Relaxed point defects in Ca4As2Se (R-3m)

Each is one defect in a periodic cell, named by the atoms that it adds and removes. Nearby atoms may have rearranged, and its site needn't be the most stable one. Unless it was free, the lattice is the bulk crystal's, which may come from another functional.

One Se vacancy (As18Ca36Se8), relaxed in r2SCAN:
62
Lattice="-2.3009 -6.6422 10.7153 -2.3009 1.3284 -21.4307 16.1065 6.6422 -10.7153" pbc="T T T"
Ca 9.215 5.319 -25.656
As 6.905 3.984 -24.754
As 11.508 3.994 -24.708
Ca 4.602 2.652 -23.003
Ca 9.146 2.69 -23.006
Ca 6.89 3.993 -19.854
Ca 11.509 4.056 -19.852
As 9.199 2.66 -18.161
As 4.602 2.663 -18.114
Ca 11.504 1.329 -17.273
Ca 2.3 1.341 -17.205
Ca 6.905 1.339 -17.208
Ca 13.819 5.311 -17.19
Ca -2.31 -1.318 -14.956
Ca 9.209 2.654 -14.963
Ca 2.299 -1.327 -14.941
Ca 4.61 2.664 -14.938
As -0.005 -2.656 -14.038
As 2.297 1.333 -14.038
As 6.908 1.332 -14.032
As 11.502 1.33 -14.042
As 13.8 5.307 -13.993
Ca -2.242 -3.946 -12.294
Ca -0.007 0.004 -12.292
Ca 4.606 0.003 -12.287
Ca 9.207 0.013 -12.294
Ca 11.495 3.976 -12.294
Se -2.291 -1.311 -10.715
Se 2.299 -1.327 -10.726
Se 6.895 -1.313 -10.715
Se 4.61 2.641 -10.716
Se 9.206 2.656 -10.704
Ca 0.01 -2.647 -9.137
Ca 2.297 1.315 -9.137
Ca 6.899 1.326 -9.143
Ca 11.512 1.324 -9.138
Ca 13.747 5.275 -9.137
As -2.295 -3.979 -7.438
As 0.002 -0.001 -7.389
As 4.596 -0.003 -7.399
As 9.207 -0.004 -7.392
As 11.51 3.984 -7.392
Ca 2.296 -1.325 -6.468
Ca 6.895 -1.335 -6.493
Ca 13.815 2.647 -6.475
Ca 9.206 2.656 -6.49
Ca -2.314 -3.982 -4.24
Ca 0.001 0 -4.158
Ca 4.6 -0.01 -4.223
Ca 9.204 -0.012 -4.225
As 2.306 -1.331 -3.27
As 6.903 -1.335 -3.317
Ca -0.005 -2.727 -1.578
Ca 4.615 -2.665 -1.577
Se -2.311 -4.003 0
Se 4.62 0.001 0
Se 9.186 -0.001 0
Ca 2.358 -1.362 1.575
Ca 6.903 -1.324 1.572
As -0.003 -2.665 3.278
As 4.599 -2.655 3.323
Ca 2.29 -3.991 4.225
